Relaxed structures: Fm-3m Cu(111) on Pm-3m Ti3InN(100)

10 cells of Cu(111) on 3 of Ti3InN(100), with [1-21] along [010]; the film is strained by −0.7% and −4.4% in the plane and +1.7% along its normal. The learned potential PET-MAD placed the film on the substrate, for up to three pairs of terminations. DFT then relaxed up to 6 Å on each side of the interface, with the rest of the substrate held and the rest of the film rigid, and the same atoms of each slab alone.

The interface (Cu60In9N9Ti27), relaxed in r2SCAN+rVV10:
105
Lattice="4.1785 0 0 0 12.5356 0 0 0 38.4" pbc="T T F"
In 4.177 4.176 7.538
In 4.177 8.355 7.538
In 4.177 12.533 7.538
Ti 2.088 2.089 7.726
Ti 2.088 6.268 7.726
Ti 2.088 10.447 7.726
Ti 2.091 0.002 9.659
Ti 4.174 2.088 9.655
Ti 2.091 4.18 9.659
Ti 4.174 6.267 9.655
Ti 2.091 8.359 9.659
Ti 4.174 10.445 9.655
N 2.086 2.091 9.779
N 2.086 6.269 9.779
N 2.086 10.448 9.779
In 0.001 0.003 11.805
Ti 2.092 2.092 11.816
In 0.001 4.182 11.805
Ti 2.092 6.27 11.816
In 0.001 8.36 11.805
Ti 2.092 10.449 11.816
Ti 2.092 0.002 13.902
Ti 0.004 2.092 13.897
N 2.093 2.089 13.879
Ti 2.092 4.183 13.905
Ti 0.003 6.274 13.9
N 2.092 6.277 13.881
Ti 2.091 8.363 13.902
Ti 0.002 10.449 13.912
N 2.092 10.449 13.889
Ti 2.092 2.087 15.949
In 0.002 0.008 16.046
In 0.003 4.182 16.033
Ti 2.092 6.282 15.953
Ti 2.09 10.448 15.969
In 0.002 8.359 16.053
N 2.088 2.083 17.993
N 2.088 6.284 18.01
N 2.097 10.45 18.069
Ti 2.09 0 18.235
Ti 2.094 4.181 18.167
Ti 0.006 10.454 18.166
Ti 4.177 2.078 18.282
Ti 4.177 6.283 18.255
Ti 2.086 8.368 18.266
Cu 0.021 4.245 20.018
Cu 2.103 10.535 20.226
Cu 0.025 11.937 20.282
Cu 2.115 5.545 20.446
Cu 0.027 9.176 20.391
Cu 2.12 3.022 20.529
Cu 2.125 0.55 20.688
Cu 0.033 1.806 20.74
Cu 0.032 6.761 20.698
Cu 2.126 8.008 20.722
Cu 3.484 10.554 22.412
Cu 1.377 4.287 22.532
Cu 3.481 5.514 22.624
Cu 1.404 9.326 22.606
Cu 1.397 11.776 22.577
Cu 3.521 0.502 22.701
Cu 1.44 1.785 22.719
Cu 3.489 3.05 22.662
Cu 1.43 6.771 22.709
Cu 3.526 8.056 22.711
Cu 0.799 0.506 24.735
Cu 0.788 3.04 24.721
Cu 2.866 4.285 24.711
Cu 0.783 5.524 24.715
Cu 2.887 6.787 24.746
Cu 0.801 8.055 24.74
Cu 2.875 9.318 24.698
Cu 0.771 10.552 24.68
Cu 2.872 11.781 24.69
Cu 2.889 1.773 24.753
Cu 2.223 0.521 26.812
Cu 0.133 1.775 26.812
Cu 2.223 3.028 26.812
Cu 0.133 4.282 26.812
Cu 2.223 5.535 26.812
Cu 0.133 6.789 26.812
Cu 2.223 8.042 26.812
Cu 0.133 9.296 26.812
Cu 2.223 10.55 26.812
Cu 0.133 11.803 26.812
Cu 3.643 0.516 28.869
Cu 1.554 1.769 28.869
Cu 3.643 3.023 28.869
Cu 1.554 4.277 28.869
Cu 3.643 5.53 28.869
Cu 1.554 6.784 28.869
Cu 3.643 8.037 28.869
Cu 1.554 9.291 28.869
Cu 3.643 10.544 28.869
Cu 1.554 11.798 28.869
Cu 0.888 0.515 30.931
Cu 2.978 1.769 30.931
Cu 0.888 3.022 30.931
Cu 2.978 4.276 30.931
Cu 0.888 5.53 30.931
Cu 2.978 6.783 30.931
Cu 0.888 8.037 30.931
Cu 2.978 9.29 30.931
Cu 0.888 10.544 30.931
Cu 2.978 11.797 30.931

The strained slab of Fm-3m Cu(111) alone (Cu60), relaxed in r2SCAN+rVV10:
60
Lattice="4.1785 0 0 0 12.5356 0 0 0 24" pbc="T T F"
Cu 2.042 0.522 6.776
Cu 4.132 1.776 6.776
Cu 2.042 3.029 6.776
Cu 4.132 4.283 6.776
Cu 2.042 5.536 6.776
Cu 4.132 6.79 6.776
Cu 2.042 8.043 6.776
Cu 4.132 9.297 6.776
Cu 2.042 10.551 6.776
Cu 4.132 11.804 6.776
Cu 3.496 0.522 8.854
Cu 1.407 1.776 8.854
Cu 3.496 3.029 8.854
Cu 1.407 4.283 8.854
Cu 3.496 5.536 8.854
Cu 1.407 6.79 8.854
Cu 3.496 8.043 8.854
Cu 1.407 9.297 8.854
Cu 3.496 10.55 8.854
Cu 1.407 11.804 8.854
Cu 0.79 0.522 10.939
Cu 2.879 1.776 10.939
Cu 0.79 3.029 10.939
Cu 2.879 4.283 10.939
Cu 0.79 5.536 10.939
Cu 2.879 6.79 10.939
Cu 0.79 8.043 10.939
Cu 2.879 9.297 10.939
Cu 0.79 10.551 10.939
Cu 2.879 11.804 10.939
Cu 2.224 0.522 13.034
Cu 0.134 1.776 13.034
Cu 2.224 3.029 13.034
Cu 0.134 4.283 13.034
Cu 2.224 5.536 13.034
Cu 0.134 6.79 13.034
Cu 2.224 8.043 13.034
Cu 0.134 9.297 13.034
Cu 2.224 10.55 13.034
Cu 0.134 11.804 13.034
Cu 3.644 0.517 15.092
Cu 1.554 1.77 15.092
Cu 3.644 3.024 15.092
Cu 1.554 4.277 15.092
Cu 3.644 5.531 15.092
Cu 1.554 6.785 15.092
Cu 3.644 8.038 15.092
Cu 1.554 9.292 15.092
Cu 3.644 10.545 15.092
Cu 1.554 11.799 15.092
Cu 0.889 0.516 17.154
Cu 2.978 1.77 17.154
Cu 0.889 3.023 17.154
Cu 2.978 4.277 17.154
Cu 0.889 5.531 17.154
Cu 2.978 6.784 17.154
Cu 0.889 8.038 17.154
Cu 2.978 9.291 17.154
Cu 0.889 10.545 17.154
Cu 2.978 11.799 17.154

The interface (Cu60In9N9Ti27), relaxed in r2SCAN+rVV10:
105
Lattice="4.1785 0 0 0 12.5356 0 0 0 38.4" pbc="T T F"
N 2.089 2.086 7.603
N 2.089 6.265 7.603
N 2.089 10.444 7.603
Ti 4.175 2.089 7.856
Ti 2.086 4.175 7.857
Ti 4.175 6.267 7.856
Ti 2.086 8.354 7.857
Ti 4.175 10.446 7.856
Ti 2.086 12.532 7.857
In 4.176 0.002 9.845
Ti 2.086 2.091 9.831
In 4.176 4.18 9.845
Ti 2.086 6.27 9.831
In 4.176 8.359 9.845
Ti 2.086 10.448 9.831
Ti 2.089 0.003 11.912
N 2.084 2.092 11.937
Ti 4.171 2.086 11.911
Ti 2.089 4.182 11.912
N 2.084 6.27 11.937
Ti 4.171 6.265 11.911
Ti 2.089 8.36 11.912
N 2.084 10.449 11.937
Ti 4.171 10.443 11.911
Ti 2.086 2.09 14.007
In 4.175 4.177 14.004
Ti 2.087 6.264 14.007
In 4.173 8.356 14.005
Ti 2.083 10.444 14.009
In 4.172 12.534 14.005
N 2.079 2.088 16.108
Ti 4.168 2.09 16.075
Ti 2.09 4.176 16.076
N 2.075 6.265 16.108
Ti 4.165 6.263 16.075
Ti 2.078 8.355 16.073
N 2.087 10.445 16.113
Ti 4.176 10.444 16.076
Ti 2.072 12.533 16.072
In 4.142 0.003 18.171
Ti 2.06 2.078 18.174
In 0.022 4.176 18.176
Ti 2.045 6.273 18.175
In 4.161 8.35 18.17
Ti 2.095 10.445 18.179
Cu 1.157 0.292 20.493
Cu 3.233 1.533 20.498
Cu 1.092 2.803 20.53
Cu 3.161 4.041 20.53
Cu 1.101 5.295 20.517
Cu 3.232 6.557 20.502
Cu 1.141 7.796 20.498
Cu 3.193 9.074 20.515
Cu 3.212 11.557 20.507
Cu 1.091 10.308 20.563
Cu 2.558 0.284 22.608
Cu 0.465 1.532 22.615
Cu 2.553 2.787 22.596
Cu 0.457 4.047 22.632
Cu 2.552 5.302 22.598
Cu 0.464 6.556 22.615
Cu 2.555 7.807 22.606
Cu 0.461 9.05 22.63
Cu 2.558 10.315 22.598
Cu 0.464 11.577 22.625
Cu 4.015 0.286 24.709
Cu 1.928 1.539 24.696
Cu 4.015 2.788 24.703
Cu 1.929 4.045 24.693
Cu 4.014 5.302 24.704
Cu 1.928 6.552 24.696
Cu 4.015 7.803 24.708
Cu 1.929 9.061 24.696
Cu 4.016 10.314 24.703
Cu 1.929 11.565 24.697
Cu 1.272 0.284 26.792
Cu 3.361 1.538 26.792
Cu 1.272 2.791 26.792
Cu 3.361 4.045 26.792
Cu 1.272 5.299 26.792
Cu 3.361 6.552 26.792
Cu 1.272 7.806 26.792
Cu 3.361 9.059 26.792
Cu 1.272 10.313 26.792
Cu 3.361 11.566 26.792
Cu 2.692 0.279 28.85
Cu 0.603 1.533 28.85
Cu 2.692 2.786 28.85
Cu 0.603 4.04 28.85
Cu 2.692 5.293 28.85
Cu 0.603 6.547 28.85
Cu 2.692 7.801 28.85
Cu 0.603 9.054 28.85
Cu 2.692 10.308 28.85
Cu 0.603 11.561 28.85
Cu 4.116 0.279 30.912
Cu 2.027 1.532 30.912
Cu 4.116 2.786 30.912
Cu 2.027 4.039 30.912
Cu 4.116 5.293 30.912
Cu 2.027 6.546 30.912
Cu 4.116 7.8 30.912
Cu 2.027 9.054 30.912
Cu 4.116 10.307 30.912
Cu 2.027 11.561 30.912
